Relaxed point defects in ZrInPt (F-43m)

Each is one defect in a periodic cell, named by the atoms that it adds and removes. Nearby atoms may have rearranged, and its site needn't be the most stable one. Unless it was free, the lattice is the bulk crystal's, which may come from another functional.

One In vacancy (In15Pt16Zr16, net moment 9.6 μB), relaxed in r2SCAN:
47
Lattice="-6.4114 6.4114 -6.4114 6.4114 6.4114 -6.4114 6.4114 -6.4114 -6.4114" pbc="T T T"
Pt 4.844 4.815 -17.623
Pt 8.006 4.772 -14.417
Pt 4.799 7.979 -14.419
Zr 3.217 3.194 -12.881
In 3.282 0.008 -12.815
In 6.403 3.129 -12.815
Zr 9.629 3.188 -12.838
In 0.032 3.256 -12.818
In 3.155 6.379 -12.818
Zr 0.1 0.074 -12.749
Zr 6.337 6.311 -12.749
Pt 8.048 1.566 -11.257
Pt 1.596 8.023 -11.255
Pt 1.653 1.627 -11.195
Pt 4.784 4.758 -11.195
In 6.403 0.008 -9.694
In 0.035 6.376 -9.696
Zr 3.217 -0.058 -9.629
In 0.032 0.005 -9.567
Zr 9.629 -0.015 -9.634
Zr -0.034 3.191 -9.631
Zr 6.469 3.194 -9.629
In 9.627 3.191 -9.632
Zr -3.189 6.397 -9.629
Zr 3.22 6.444 -9.631
In 6.406 6.379 -9.567
In -3.191 9.602 -9.628
Zr 0.014 9.6 -9.629
Pt 8.006 -1.595 -8.05
Pt 4.784 1.627 -8.065
Pt 1.659 4.752 -8.071
Pt 4.844 -4.8 -8.008
Pt -4.773 4.817 -8.006
Pt -1.566 7.977 -8.049
Zr 6.337 0.074 -6.512
Zr 0.103 6.308 -6.515
In 3.155 0.005 -6.444
In 0.035 3.127 -6.447
Zr -3.189 3.194 -6.426
Zr 3.22 3.191 -6.378
In 6.406 3.256 -6.444
In 3.284 6.376 -6.447
Pt 4.799 -1.597 -4.844
Pt 1.596 1.567 -4.8
Pt -1.566 4.774 -4.845
In -3.191 3.195 -3.221
Zr 0.014 3.194 -3.223
